Relaxed point defects in K2PdP2 (Cmcm)

Each is one defect in a periodic cell, named by the atoms that it adds and removes. Nearby atoms may have rearranged, and its site needn't be the most stable one. Unless it was free, the lattice is the bulk crystal's, which may come from another functional.

One P vacancy (K20P19Pd10, charge -1), relaxed in r2SCAN+rVV10:
49
Lattice="3.1414 7.0117 -5.8367 3.1414 -7.0117 -5.8367 -12.5656 0 -5.8367" pbc="T T T"
Pd -6.233 -0.012 -17.404
Pd -6.224 0.015 -14.671
K -6.311 -2.913 -13.242
P -5.246 1.681 -13.18
K -3.154 -1.031 -13.093
P -7.416 1.498 -13.084
P -1.055 1.594 -13.14
Pd -6.192 -0.006 -11.718
Pd -0.015 -0.01 -11.667
P -7.336 -1.554 -10.27
K -9.467 1.073 -10.293
K -6.476 3.062 -10.271
K -6.318 -5.836 -10.238
K -9.408 -4.057 -10.223
K -3.13 -4.078 -10.218
P -5.171 -1.582 -10.218
P 0.996 -1.637 -10.207
P -1.183 -1.537 -10.22
P 5.188 -1.549 -10.203
K 3.196 1.078 -10.178
K -3.17 1.211 -10.226
K 0.026 2.933 -10.181
P -4.294 5.481 -10.247
Pd -6.271 0.032 -8.799
Pd -3.149 6.996 -8.764
Pd -0.039 -0.025 -8.745
K 3.166 -1.169 -7.441
K -9.388 -1.066 -7.384
P 2.062 -5.554 -7.324
P -2.033 -5.481 -7.293
K 0.04 -2.999 -7.287
K -6.275 -2.938 -7.346
K -3.131 -1.131 -7.312
P 1.082 1.524 -7.285
P -7.342 1.614 -7.331
P -5.18 1.575 -7.317
P -1.08 1.57 -7.264
K -3.147 4.063 -7.289
P -11.485 1.596 -7.232
K 3.138 4.051 -7.197
K 0.039 5.841 -7.121
Pd -6.293 0.009 -5.865
Pd -0.017 -0.03 -5.813
P -5.27 -1.616 -4.407
P 1.093 -1.629 -4.396
P -1.069 -1.6 -4.328
K -3.092 1.08 -4.324
K 0.076 2.99 -4.327
Pd 0.095 -0.066 -2.869

One P vacancy (K20P19Pd10, charge -3), loosely relaxed in r2SCAN+rVV10:
49
Lattice="3.1414 7.0117 -5.8367 3.1414 -7.0117 -5.8367 -12.5656 0 -5.8367" pbc="T T T"
P -7.047 -1.694 -16.026
Pd -6.26 0.012 -14.572
P -1.055 1.597 -13.17
K -6.318 -2.965 -13.123
K -3.181 -1.028 -13.052
P -7.439 1.637 -13.075
P -5.221 1.663 -13.072
Pd -6.305 0.015 -11.683
Pd -0.014 -0.013 -11.68
Pd -9.313 6.971 -11.642
K -9.486 1.127 -10.254
K -6.615 3.163 -10.279
K -6.36 -5.978 -10.229
K -9.448 -4.124 -10.232
K -3.158 -4.069 -10.211
P -7.388 -1.564 -10.23
P -5.206 -1.57 -10.217
P 1.027 -1.648 -10.222
P -1.182 -1.543 -10.233
K 3.285 0.973 -10.203
K -3.245 1.264 -10.24
K 0.047 2.907 -10.208
P -4.244 5.413 -10.239
Pd -6.304 0.034 -8.782
Pd -0.015 -0.024 -8.763
Pd -3.12 6.976 -8.766
K -6.288 -2.971 -7.351
K -9.421 -1.179 -7.382
K 3.197 -1.174 -7.431
P -2.01 -5.484 -7.305
P 2.074 -5.359 -7.339
K -0.007 -2.982 -7.295
K -3.149 -1.092 -7.343
P -11.417 1.518 -7.321
P 1.096 1.547 -7.302
P -7.395 1.558 -7.286
P -5.222 1.615 -7.312
P -1.08 1.589 -7.302
K -3.127 4.062 -7.283
K 3.103 4.055 -7.29
K 0.132 5.9 -7.123
Pd -6.267 -0.005 -5.848
Pd -0.022 0.006 -5.836
P -5.209 -1.628 -4.406
P -1.116 -1.594 -4.399
P 1.055 -1.591 -4.404
K -3.059 1.147 -4.302
K 0.145 3.047 -4.288
Pd -0.02 -0.039 -2.9

One P vacancy (K20P19Pd10, charge -2, atomic moments summing to 0.6 μB), relaxed in r2SCAN+rVV10:
49
Lattice="3.1414 7.0117 -5.8367 3.1414 -7.0117 -5.8367 -12.5656 0 -5.8367" pbc="T T T"
Pd -6.333 -0.096 -14.537
K -3.239 -1.085 -13.056
P -7.44 1.583 -13.115
P -5.243 1.642 -13.086
P -1.099 1.555 -13.135
K -6.324 -2.977 -13.018
Pd -6.318 0.023 -11.655
Pd -0.031 -0.034 -11.673
K -6.635 3.16 -10.295
K -6.481 -6.156 -10.201
K -9.446 -4.163 -10.211
K -3.231 -4.084 -10.175
P -1.132 -1.598 -10.211
P 1.042 -1.636 -10.215
P -7.397 -1.537 -10.17
P -5.224 -1.528 -10.17
K 3.293 0.839 -10.234
K -9.45 1.2 -10.226
K -3.268 1.297 -10.244
K 0.071 2.926 -10.246
P -9.431 5.169 -10.219
P -4.254 5.391 -10.223
Pd -0.031 -0.013 -8.77
Pd -3.158 6.973 -8.758
Pd -6.314 0.071 -8.743
K -9.477 -1.138 -7.363
P 1.098 1.568 -7.352
K 3.141 4.033 -7.428
K 0.041 5.904 -7.378
P -2.067 -5.477 -7.295
P 2.059 -5.373 -7.34
K -6.319 -2.976 -7.337
K -0.031 -2.981 -7.28
K -3.159 -1.057 -7.301
P -11.451 1.585 -7.32
P -5.223 1.604 -7.255
P -1.065 1.633 -7.331
K -3.172 4.064 -7.309
K 3.151 -1.162 -7.22
P -7.387 1.598 -7.241
Pd -0.003 0.063 -5.857
Pd 3.141 6.915 -5.902
Pd -6.298 -0.016 -5.828
P -5.221 -1.621 -4.392
P 1.052 -1.554 -4.429
P -1.121 -1.516 -4.432
K -3.058 1.283 -4.359
K 0.307 3.158 -4.298
Pd -0.01 0.028 -2.947

One interstitial K atom (K21P20Pd10, charge +1), relaxed in r2SCAN+rVV10:
51
Lattice="3.1414 7.0117 -5.8367 3.1414 -7.0117 -5.8367 -12.5656 0 -5.8367" pbc="T T T"
Pd -6.222 0.123 -14.548
K -6.308 -2.898 -13.086
P -7.328 1.716 -13.111
P -5.173 1.741 -13.077
K -3.12 -0.928 -13.021
P -1.051 1.794 -12.956
Pd 6.164 -0.016 -11.622
Pd -6.253 0.156 -11.622
Pd 0.02 0.172 -11.55
K -9.502 -4.062 -10.319
K -2.942 -3.956 -10.174
P -7.341 -1.474 -10.23
P -5.168 -1.446 -10.193
P 1.072 -1.45 -10.131
P -1.089 -1.41 -10.135
K -9.436 1.213 -10.125
K 3.072 1.33 -10.121
P -8.567 5.328 -10.125
P 5.021 -1.384 -10.049
K -3.139 1.214 -10.035
K -6.295 3.015 -10.049
K -0.025 3.062 -10.018
P -4.106 5.46 -9.955
K -6.162 -4.36 -9.475
Pd -3.192 -6.813 -8.602
Pd -6.297 -0.004 -8.648
Pd 0.003 0.113 -8.649
K -9.442 -1.618 -7.68
P 2.068 -5.426 -7.272
K 0.062 -2.862 -7.278
P -2.039 -5.266 -7.171
K -3.078 -1.124 -7.203
K 3.141 -0.967 -7.221
P -11.475 1.537 -7.241
P -7.357 1.567 -7.171
P -5.197 1.567 -7.197
P -1.09 1.66 -7.166
P 1.071 1.654 -7.158
K 3.043 4.11 -7.228
K -3.161 4.141 -7.12
K -0.055 5.998 -7.144
K -6.221 -2.772 -6.822
Pd -0.011 0.05 -5.752
Pd -6.215 0.064 -5.659
K -9.486 0.177 -5.117
P 1.066 -1.574 -4.359
P -1.089 -1.557 -4.336
K -3.052 1.18 -4.293
K -0.007 3.028 -4.271
P -5.102 -1.376 -4.103
Pd 0.017 -0.016 -2.863

One interstitial Pd atom (K20P20Pd11, charge -2), relaxed in r2SCAN+rVV10:
51
Lattice="3.1414 7.0117 -5.8367 3.1414 -7.0117 -5.8367 -12.5656 0 -5.8367" pbc="T T T"
Pd -6.276 0.006 -17.457
Pd -6.238 -0.062 -14.555
K -2.887 -1.421 -13.31
P -5.064 1.615 -13.313
P -7.324 1.711 -13.321
P -0.961 1.554 -13.121
K -6.289 -2.784 -12.924
Pd -4.935 -0.007 -11.65
Pd 0.127 0 -11.669
Pd -7.569 0.088 -11.685
K -6.224 2.859 -10.395
P -4.161 5.46 -10.266
K -6.266 -5.868 -10.151
K -9.397 -3.976 -10.161
K -3.138 -3.995 -10.204
P 5.239 -1.657 -10.203
P 1.122 -1.583 -10.158
P -1.044 -1.526 -10.233
K -2.834 1.455 -10.17
K 0.146 2.963 -10.228
P -8.301 5.396 -10.223
K 3.268 1.053 -10.066
P -5.182 -1.623 -10.007
P -7.445 -1.532 -10.016
K -9.62 1.462 -10
Pd -6.276 0.135 -8.76
Pd 0.021 0.03 -8.739
K -3.219 -0.979 -7.404
P -1.937 -5.465 -7.319
K -6.253 -2.963 -7.331
K 2.885 -1.385 -7.306
K -9.387 -1.12 -7.331
P -1.076 1.641 -7.316
P -5.192 1.729 -7.269
K -3.051 4.11 -7.306
K 3.182 4.052 -7.262
P 2.055 -5.366 -7.205
K -0.091 -2.909 -7.248
P -11.487 1.606 -7.215
P 1.089 1.584 -7.241
P -7.36 1.675 -7.246
K 0.084 5.895 -7.239
Pd -6.232 0.054 -5.857
Pd -0.081 0.056 -5.806
P -5.138 -1.588 -4.437
P 1.012 -1.5 -4.36
K -3.166 1.174 -4.391
P -1.152 -1.495 -4.317
K -0.03 2.964 -4.332
Pd -6.191 -0.009 -2.944
Pd -0.036 0.065 -2.862

One interstitial Pd atom (K20P20Pd11, charge -1, atomic moments summing to 0.7 μB), relaxed in r2SCAN+rVV10:
51
Lattice="3.1414 7.0117 -5.8367 3.1414 -7.0117 -5.8367 -12.5656 0 -5.8367" pbc="T T T"
Pd -6.294 0.011 -17.405
Pd -6.264 -0.057 -14.447
K -2.863 -1.428 -13.31
P -5.123 1.695 -13.267
P -7.343 1.746 -13.249
P -0.991 1.543 -13.144
K -6.28 -2.861 -12.95
Pd -4.94 -0.001 -11.678
Pd 0.089 -0.004 -11.677
Pd -7.565 0.066 -11.655
K -6.236 2.924 -10.368
P -4.157 5.482 -10.301
K -9.45 -3.989 -10.157
K -3.102 -4.042 -10.23
P 1.097 -1.583 -10.174
P -1.066 -1.526 -10.222
K -2.835 1.45 -10.163
K 0.151 2.977 -10.237
K -6.283 -5.836 -10.143
P -5.165 -1.67 -10.071
P -7.389 -1.624 -10.054
P 5.229 -1.631 -10.126
K 3.238 1.061 -10.07
P -8.319 5.438 -10.148
K -9.64 1.466 -10.001
Pd -6.252 0.126 -8.867
Pd 0.024 0.03 -8.741
K -3.187 -0.994 -7.403
P -1.971 -5.466 -7.317
K -6.202 -2.951 -7.329
K 2.885 -1.394 -7.315
K -9.366 -1.121 -7.328
P -7.337 1.64 -7.325
P -1.045 1.642 -7.304
P 1.118 1.584 -7.256
P -5.177 1.697 -7.349
K -3.036 4.105 -7.321
P 2.048 -5.379 -7.184
K -0.097 -2.918 -7.245
P -11.496 1.589 -7.178
K 3.15 4.106 -7.238
K 0.058 5.915 -7.244
Pd -6.22 0.057 -5.904
Pd -0.036 0.062 -5.801
P -5.136 -1.571 -4.459
K -3.15 1.166 -4.394
P -1.12 -1.487 -4.324
P 1.04 -1.489 -4.335
K -0.046 2.966 -4.319
Pd -6.196 -0.008 -2.962
Pd -0.032 0.064 -2.841

One interstitial P atom (K20P21Pd10, charge +1), relaxed in r2SCAN+rVV10:
51
Lattice="3.1414 7.0117 -5.8367 3.1414 -7.0117 -5.8367 -12.5656 0 -5.8367" pbc="T T T"
Pd 0.017 -0.016 -14.563
Pd -6.266 0.312 -14.487
P -6.205 2.554 -13.454
K -6.265 -2.936 -13.101
K -2.911 -1.376 -13.07
P -0.978 1.603 -13.092
P -4.682 1.181 -12.853
P -7.78 1.251 -12.82
Pd -9.405 -6.961 -11.618
Pd -6.235 -0.073 -11.566
Pd 0.031 -0.026 -11.648
K -9.389 -3.887 -10.647
P -1.023 -1.604 -10.177
P 1.139 -1.59 -10.204
K 3.105 1.245 -10.179
K -0.019 2.925 -10.172
P -4.221 5.447 -10.202
K -6.182 -5.785 -10.115
K -3.056 -4.083 -10.14
P -7.313 -1.633 -10.08
P -5.162 -1.65 -10.09
K -9.478 0.941 -10.092
K -3.036 1.044 -10.056
K -6.308 2.969 -10.104
P 5.227 -1.375 -10.038
P -8.342 5.632 -10.036
Pd -6.235 0.006 -8.697
Pd 0.055 -0.017 -8.729
P -1.963 -5.512 -7.261
P 2.085 -5.458 -7.341
K -0.05 -2.984 -7.312
K 2.954 -1.24 -7.345
P -11.455 1.521 -7.34
P -1.116 1.492 -7.264
P -7.331 1.605 -7.256
K -3.032 4.031 -7.275
K 3.199 4.049 -7.256
K 0.031 5.878 -7.271
K -6.288 -3.007 -7.207
K -3.156 -1.19 -7.219
K -9.37 -1.057 -7.218
P -5.168 1.598 -7.248
P 1.04 1.607 -7.243
Pd -6.264 0.012 -5.806
Pd 0.001 -0.037 -5.809
P 1.04 -1.651 -4.356
P -5.199 -1.587 -4.361
P -1.113 -1.611 -4.375
K -3.112 1.123 -4.366
K 0.081 2.958 -4.373
Pd -0.012 -0.066 -2.903

One interstitial P atom (K20P21Pd10, charge -1), loosely relaxed in r2SCAN+rVV10:
51
Lattice="3.1414 7.0117 -5.8367 3.1414 -7.0117 -5.8367 -12.5656 0 -5.8367" pbc="T T T"
Pd -6.329 -0.052 -14.639
K -6.286 -2.966 -13.176
K -3.129 -1.165 -13.213
P -5.193 1.49 -13.198
P -7.352 1.563 -13.176
P -1.064 1.554 -13.139
Pd -6.304 -0.032 -11.714
Pd 0.019 -0.027 -11.68
K -6.356 -5.838 -10.25
P -7.413 -1.585 -10.252
P -5.252 -1.633 -10.258
P 5.112 -1.575 -10.287
P -8.426 5.349 -10.258
K -9.438 -4.089 -10.229
K -3.134 -4.086 -10.23
P -1.048 -1.608 -10.205
P 1.114 -1.59 -10.203
K -3.148 0.843 -10.235
K -9.378 1.154 -10.225
K 3.092 1.163 -10.242
K -6.167 2.96 -10.249
K -0.144 2.955 -10.213
P -3.182 3.915 -10.219
P -4.508 5.701 -10.213
Pd -6.299 -0.028 -8.783
Pd 0.016 -0.02 -8.747
K -6.295 -2.989 -7.432
P -2.051 -5.416 -7.268
P 2.066 -5.437 -7.314
K 0.001 -2.964 -7.299
K -9.42 -1.133 -7.283
K -3.14 -1.146 -7.263
K 3.14 -1.146 -7.312
P -1.071 1.52 -7.261
P -11.474 1.563 -7.31
P -7.35 1.599 -7.349
P -5.193 1.553 -7.333
P 1.089 1.551 -7.276
K 3.132 4.03 -7.32
K -0.006 5.884 -7.347
K -3.13 4.024 -7.164
Pd -6.308 -0.009 -5.839
Pd 0.038 -0.05 -5.824
P -1.018 -1.656 -4.374
P 1.151 -1.589 -4.352
P -4.922 -1.343 -4.427
K -3.061 1.156 -4.378
K 0.02 2.927 -4.382
Pd -6.241 -0.001 -2.96
Pd 0.007 -0.022 -2.927
Pd -0.005 -0.019 -0.028

One interstitial P atom (K20P21Pd10, charge -3), relaxed in r2SCAN+rVV10:
51
Lattice="3.1414 7.0117 -5.8367 3.1414 -7.0117 -5.8367 -12.5656 0 -5.8367" pbc="T T T"
Pd -6.438 -0.095 -14.671
K -6.086 -3.041 -13.434
K -3.099 -1.018 -13.077
P -7.48 1.444 -13.092
P -5.304 1.38 -13.12
P -1.111 1.648 -13.094
Pd -6.381 -0.294 -11.741
Pd -0.009 0.021 -11.683
P 4.707 -1.268 -10.369
K -3.058 -4.131 -10.262
P -5.214 -1.816 -10.286
P -1.127 -1.604 -10.287
P 1.071 -1.605 -10.289
K -9.458 0.943 -10.324
P -8.408 5.569 -10.346
K -6.279 -5.675 -10.227
K -9.518 -4.149 -10.179
P -7.378 -1.816 -10.176
K -3.167 0.968 -10.168
K 3.012 1.375 -10.188
K -6.405 2.409 -10.243
P -6.215 5.24 -10.247
K -0.091 3.019 -10.142
P -4.056 5.625 -10.127
Pd -0.005 -0.064 -8.79
Pd -2.987 -6.885 -8.717
Pd -6.211 -0.28 -8.73
K 3.122 -1.313 -7.453
K -3.119 4.094 -7.48
P 2.098 -5.249 -7.428
K -9.482 -0.993 -7.404
P -5.109 1.507 -7.432
P -11.443 1.639 -7.355
K -0.008 -2.903 -7.311
P -7.28 1.385 -7.332
P -1.08 1.522 -7.316
P 1.091 1.501 -7.328
K 0.004 6.153 -7.303
K -3.131 -1.273 -7.194
K 3.118 4.079 -7.194
P -2.087 -5.231 -7.148
K -6.511 -3.025 -7.02
Pd 3.049 -6.934 -5.906
Pd -0.013 -0.051 -5.843
Pd -6.059 -0.043 -5.807
K -2.997 1.459 -4.451
K 0.09 3.007 -4.469
P 1.094 -1.61 -4.356
P -1.111 -1.565 -4.343
P -4.636 -1.199 -4.264
Pd -0.001 0.027 -2.943

K in place of one Pd atom (K21P20Pd9, charge +1), relaxed in r2SCAN+rVV10:
50
Lattice="3.1414 7.0117 -5.8367 3.1414 -7.0117 -5.8367 -12.5656 0 -5.8367" pbc="T T T"
Pd -6.322 -0.351 -14.565
P -7.396 1.368 -13.285
P -5.235 1.42 -13.333
P -1.105 1.587 -13.154
K -3.1 -1.261 -13.079
K -6.074 -3.028 -12.774
Pd -6.257 -0.017 -11.682
Pd -0.044 0.018 -11.701
P -1.1 -1.601 -10.283
P 1.049 -1.566 -10.279
K -6.053 2.812 -10.282
K -3.132 -4.053 -10.167
K -9.478 -3.923 -10.203
P -7.329 -1.514 -10.154
K -3.059 1.105 -10.243
K -9.378 1.377 -10.247
K 0.052 2.991 -10.222
P -4.193 5.41 -10.221
K -6.16 -5.985 -10.056
P -5.162 -1.516 -10.141
K 3.007 1.007 -10.11
P -10.375 4.755 -9.861
P -8.264 4.906 -9.893
Pd -0.041 -0.038 -8.804
Pd -6.237 0.042 -8.709
P 4.103 -4.752 -7.655
P 1.991 -4.895 -7.625
K -0.121 5.987 -7.46
K -9.286 -1.004 -7.403
P -1.115 1.521 -7.373
P 1.053 1.518 -7.36
P -2.084 -5.41 -7.296
K -6.329 -2.988 -7.293
K 3.102 -1.374 -7.268
K -3.218 -1.098 -7.272
K 3.205 3.929 -7.311
K -3.146 4.056 -7.348
K -0.227 -2.809 -7.232
P -7.327 1.568 -7.235
P -5.178 1.605 -7.231
K 3.137 -7.008 -5.839
Pd -6.233 -0.016 -5.814
Pd -0.02 0.021 -5.832
K -0.199 3.035 -4.74
P -5.171 -1.585 -4.361
K -3.178 1.267 -4.434
P -1.045 -1.414 -4.181
P 1.116 -1.365 -4.228
Pd -6.281 0 -2.921
Pd 0.044 0.355 -2.948

K in place of one Pd atom (K21P20Pd9, charge -1), loosely relaxed in r2SCAN+rVV10:
50
Lattice="3.1414 7.0117 -5.8367 3.1414 -7.0117 -5.8367 -12.5656 0 -5.8367" pbc="T T T"
Pd -6.208 -0.108 -14.551
P -7.339 1.523 -13.206
P -5.168 1.549 -13.172
P -1.133 1.599 -13.179
K -3.175 -1.23 -13.103
K -6.219 -3.038 -12.91
Pd -6.28 0.021 -11.651
Pd -0.078 0.027 -11.705
K -9.441 -4.003 -10.295
P -1.131 -1.585 -10.267
P 1.026 -1.565 -10.303
K -3.154 -4.06 -10.191
P -7.373 -1.503 -10.166
P -5.204 -1.55 -10.169
K -3.125 1.132 -10.247
K -9.425 1.386 -10.212
K -6.151 2.895 -10.23
K 0.036 2.948 -10.213
P -4.17 5.407 -10.218
K -6.229 -6.033 -10.136
K 3.108 1.017 -10.125
P -8.298 5.019 -9.873
P 5.209 -1.911 -9.827
Pd -0.023 -0.025 -8.804
Pd -6.251 0.03 -8.711
P -11.482 1.91 -7.688
P 2.025 -5.007 -7.644
K -9.384 -1.014 -7.387
K -0.049 6.036 -7.38
P -2.108 -5.403 -7.297
K -6.314 -2.943 -7.302
K -0.125 -2.89 -7.283
K 3.153 -1.388 -7.306
K -3.154 -1.128 -7.268
P 1.097 1.507 -7.347
P -1.072 1.554 -7.345
K -3.125 4.063 -7.324
P -7.302 1.569 -7.212
P -5.145 1.589 -7.246
K 3.163 4.005 -7.22
Pd 0.003 -0.018 -5.862
Pd -6.2 -0.022 -5.809
K -0.052 3.041 -4.603
K -3.102 1.237 -4.412
P -5.145 -1.595 -4.335
P -1.112 -1.544 -4.342
P 1.06 -1.519 -4.306
Pd -0.073 0.113 -2.963
Pd -6.281 0.001 -2.92
K -0.007 0.002 -0.004

K in place of one P atom (K21P19Pd10, charge +2), relaxed in r2SCAN+rVV10:
50
Lattice="3.1414 7.0117 -5.8367 3.1414 -7.0117 -5.8367 -12.5656 0 -5.8367" pbc="T T T"
Pd -6.613 0.056 -14.65
Pd -0.156 0.051 -14.589
P -5.193 1.499 -13.296
K -6.453 -2.961 -13.095
P -1.093 1.657 -13.077
P -7.298 1.645 -13.001
K -3.017 -1.08 -12.874
Pd -6.179 -0.046 -11.741
Pd 0.005 0.022 -11.655
Pd 5.999 0.009 -11.599
P -7.373 -1.541 -10.275
K -9.442 1.092 -10.324
K -5.518 2.637 -10.274
P -4.54 5.663 -10.253
K -6.211 -5.431 -10.214
K -3.056 -4.056 -10.202
K -9.481 -4.018 -10.22
P -5.217 -1.653 -10.226
P -1.03 -1.618 -10.195
P 1.121 -1.535 -10.225
P 5.015 -1.494 -10.204
K 2.998 1.264 -10.227
K -0.102 3.022 -10.178
K -2.915 0.929 -10.064
K -7.619 4.919 -10.105
Pd -6.249 -0.01 -8.8
Pd 0.024 -0.015 -8.738
K -9.318 -0.943 -7.552
P -7.244 1.773 -7.473
K 3.012 4.062 -7.39
P -2.083 -5.458 -7.302
P 2.074 -5.438 -7.34
K -0.025 -2.962 -7.301
K -6.343 -2.919 -7.303
K 3.049 -1.134 -7.322
P -5.111 1.478 -7.298
P -1.085 1.569 -7.285
P 1.073 1.555 -7.285
K -3.147 4.067 -7.271
K -0.099 5.884 -7.286
K -3.148 -1.238 -7.246
P -11.519 1.508 -7.18
Pd -6.443 0.095 -5.883
Pd -0.031 -0.004 -5.818
P -5.521 -1.574 -4.416
P 1.023 -1.606 -4.376
P -1.137 -1.536 -4.359
K -3.207 1.069 -4.39
K -0.028 2.939 -4.412
Pd 0.028 -0.016 -2.881

K in place of one P atom (K21P19Pd10, charge -2), relaxed in r2SCAN+rVV10:
50
Lattice="3.1414 7.0117 -5.8367 3.1414 -7.0117 -5.8367 -12.5656 0 -5.8367" pbc="T T T"
Pd -5.994 -0.135 -14.722
Pd -0.059 0.03 -14.581
P -5.218 1.407 -13.174
K -6.41 -2.989 -13.143
P -1.062 1.675 -13.12
K -3.132 -1.027 -12.992
P -7.285 2.119 -12.794
Pd -6.403 -0.03 -11.727
Pd 0.003 0.008 -11.679
Pd 6.139 0.039 -11.658
K -7.597 4.765 -10.473
K -6.363 -5.613 -10.256
P -5.276 -1.635 -10.284
P -1.109 -1.636 -10.254
K -9.446 1.191 -10.343
K -3.154 -4.071 -10.232
P -7.462 -1.621 -10.224
P 1.071 -1.601 -10.238
P 5.118 -1.53 -10.173
K -2.98 0.902 -10.184
K 3.166 1.141 -10.175
K -5.522 2.603 -10.217
K -0.044 2.966 -10.192
P -4.463 5.607 -10.179
K -9.564 -4.13 -10.148
Pd -6.269 -0.074 -8.776
Pd -0.027 -0.045 -8.779
K -9.45 -0.995 -7.579
P 2.008 -5.362 -7.396
K 3.241 -0.975 -7.406
P -7.268 1.655 -7.4
K 2.935 4.097 -7.384
P -2.036 -5.435 -7.297
K -6.459 -3.009 -7.333
K 0.029 -2.949 -7.301
K -3.182 -1.286 -7.269
P -5.11 1.448 -7.277
P -11.505 1.531 -7.299
P -1.152 1.556 -7.342
P 1.014 1.555 -7.334
K -3.157 4.06 -7.276
K 0.024 5.952 -7.122
Pd -6.383 -0.003 -5.862
Pd -0.08 0.009 -5.859
P -5.438 -1.657 -4.382
P -1.179 -1.563 -4.416
P 0.998 -1.579 -4.423
K -3.134 1.135 -4.335
K 0.06 3.006 -4.317
Pd -0.051 -0.026 -2.924

K in place of one P atom (K21P19Pd10, charge +1, atomic moments summing to 0.5 μB), relaxed in r2SCAN+rVV10:
50
Lattice="3.1414 7.0117 -5.8367 3.1414 -7.0117 -5.8367 -12.5656 0 -5.8367" pbc="T T T"
Pd -0.133 0.046 -14.589
Pd -6.467 0.059 -14.649
P -5.163 1.532 -13.249
K -6.455 -2.937 -13.123
P -1.078 1.661 -13.084
P -7.309 1.666 -12.984
K -3.05 -1.046 -12.925
Pd -6.196 -0.051 -11.736
Pd -0.008 0.015 -11.656
Pd 6.05 0.045 -11.567
P -7.387 -1.543 -10.268
K -9.437 1.105 -10.348
K -5.562 2.645 -10.292
P -4.524 5.662 -10.253
K -6.264 -5.475 -10.204
K -3.078 -4.064 -10.208
K -9.482 -4.024 -10.2
P -5.228 -1.658 -10.226
P -1.089 -1.603 -10.206
P 1.067 -1.58 -10.226
P 4.981 -1.467 -10.187
K 3.039 1.223 -10.196
K -0.086 3.009 -10.168
K -7.659 4.87 -10.181
K -2.956 0.945 -10.094
Pd -6.253 -0.008 -8.799
Pd -0.003 -0.025 -8.744
K -9.341 -0.923 -7.535
P -7.243 1.77 -7.462
P 2.034 -5.482 -7.356
K 3.093 -1.097 -7.373
K 3.017 4.06 -7.367
P -2.068 -5.464 -7.292
K 0.004 -2.971 -7.298
K -6.345 -2.921 -7.312
P -5.106 1.484 -7.304
P 1.057 1.545 -7.293
P -1.102 1.563 -7.287
K -3.153 4.069 -7.275
K -3.149 -1.241 -7.249
P -11.542 1.554 -7.189
K -0.067 5.879 -7.224
Pd -6.422 0.093 -5.881
Pd -0.043 -0.009 -5.821
P -5.505 -1.583 -4.416
P -1.127 -1.551 -4.351
P 1.036 -1.603 -4.39
K -3.17 1.072 -4.363
K 0.004 2.956 -4.383
Pd 0.049 -0.024 -2.881

K in place of one P atom (K21P19Pd10, charge -1, atomic moments summing to 0.6 μB), relaxed in r2SCAN+rVV10:
50
Lattice="3.1414 7.0117 -5.8367 3.1414 -7.0117 -5.8367 -12.5656 0 -5.8367" pbc="T T T"
Pd -5.995 -0.121 -14.712
K -6.429 -2.971 -13.151
P -5.206 1.46 -13.189
P -1.057 1.662 -13.118
K -3.133 -1.023 -13.013
P -7.307 2.049 -12.807
Pd -6.382 -0.014 -11.744
Pd -0.005 0.008 -11.676
Pd 6.099 0.036 -11.619
K -7.625 4.713 -10.445
K -6.358 -5.626 -10.26
P -5.305 -1.647 -10.305
P -1.106 -1.634 -10.252
K -9.451 1.189 -10.336
K -3.154 -4.069 -10.238
P -7.473 -1.57 -10.245
P 1.06 -1.598 -10.246
P 5.108 -1.532 -10.153
K -2.98 0.892 -10.176
K 3.152 1.137 -10.155
K -5.506 2.611 -10.24
K -0.047 2.973 -10.192
P -4.46 5.61 -10.204
K -9.547 -4.115 -10.134
Pd -3.208 -6.976 -8.754
Pd -6.27 -0.052 -8.794
Pd -0.025 -0.045 -8.776
K -9.428 -1.005 -7.562
P 2.025 -5.416 -7.367
K 3.233 -0.962 -7.394
P -7.262 1.675 -7.413
K 2.94 4.089 -7.386
P -2.04 -5.448 -7.29
K -6.414 -2.983 -7.341
K 0.051 -2.953 -7.298
K -3.165 -1.276 -7.261
P -5.112 1.444 -7.291
P -11.514 1.528 -7.259
P -1.148 1.555 -7.339
P 1.013 1.553 -7.333
K -3.165 4.06 -7.286
K 0.003 5.919 -7.14
Pd -6.39 0.017 -5.869
Pd -0.075 0.011 -5.854
P -5.439 -1.633 -4.394
P -1.156 -1.56 -4.404
P 1.013 -1.574 -4.421
K -3.147 1.108 -4.337
K 0.051 2.995 -4.327
Pd -0.021 -0.023 -2.915

Pd in place of one K atom (K19P20Pd11, charge +1), relaxed in r2SCAN+rVV10:
50
Lattice="3.1414 7.0117 -5.8367 3.1414 -7.0117 -5.8367 -12.5656 0 -5.8367" pbc="T T T"
Pd -6.342 0.103 -14.554
K -6.268 -2.868 -13.199
P -7.419 1.725 -13.162
K -3.134 -1.066 -13.094
P -1.072 1.633 -13.131
P -5.3 1.495 -12.928
Pd -9.35 -6.92 -11.71
Pd -0.008 0.031 -11.695
Pd -6.79 0.061 -11.622
P 1.11 -1.591 -10.31
P 5.199 -1.41 -10.274
K 3.14 1.194 -10.312
K 0.116 3.057 -10.264
K -9.411 -4.139 -10.228
K -3.235 -3.957 -10.162
P -7.514 -1.687 -10.186
P -1.054 -1.581 -10.248
P -5.374 -1.334 -10.18
Pd -9.431 -0.324 -10.222
K -3.16 1.229 -10.185
K -6.271 -5.844 -10.137
K -6.609 2.929 -10.139
P -4.252 5.428 -10.129
P -8.353 5.582 -10.147
Pd 0.05 -0.013 -8.804
Pd -3.122 -6.983 -8.744
Pd -6.773 0.056 -8.731
P 2.189 -5.514 -7.499
K 3.159 -1.135 -7.536
P 1.147 1.651 -7.471
K 0.113 -2.976 -7.381
P -5.291 1.451 -7.357
P -2.049 -5.389 -7.305
K -3.13 -1.139 -7.295
P -11.39 1.679 -7.276
K -3.147 3.988 -7.304
K -0.016 5.941 -7.34
K -6.392 -2.967 -7.243
P -0.978 1.47 -7.246
K 3.117 4.152 -7.241
K -9.44 -1.154 -7.058
P -7.414 1.652 -7.128
Pd 0.492 0.058 -5.875
Pd -6.321 -0.022 -5.8
P 1.226 -1.704 -4.439
P -5.23 -1.596 -4.358
P -0.913 -1.342 -4.441
K -3.115 1.224 -4.414
K 0.361 2.92 -4.44
Pd 0.504 0.039 -2.986
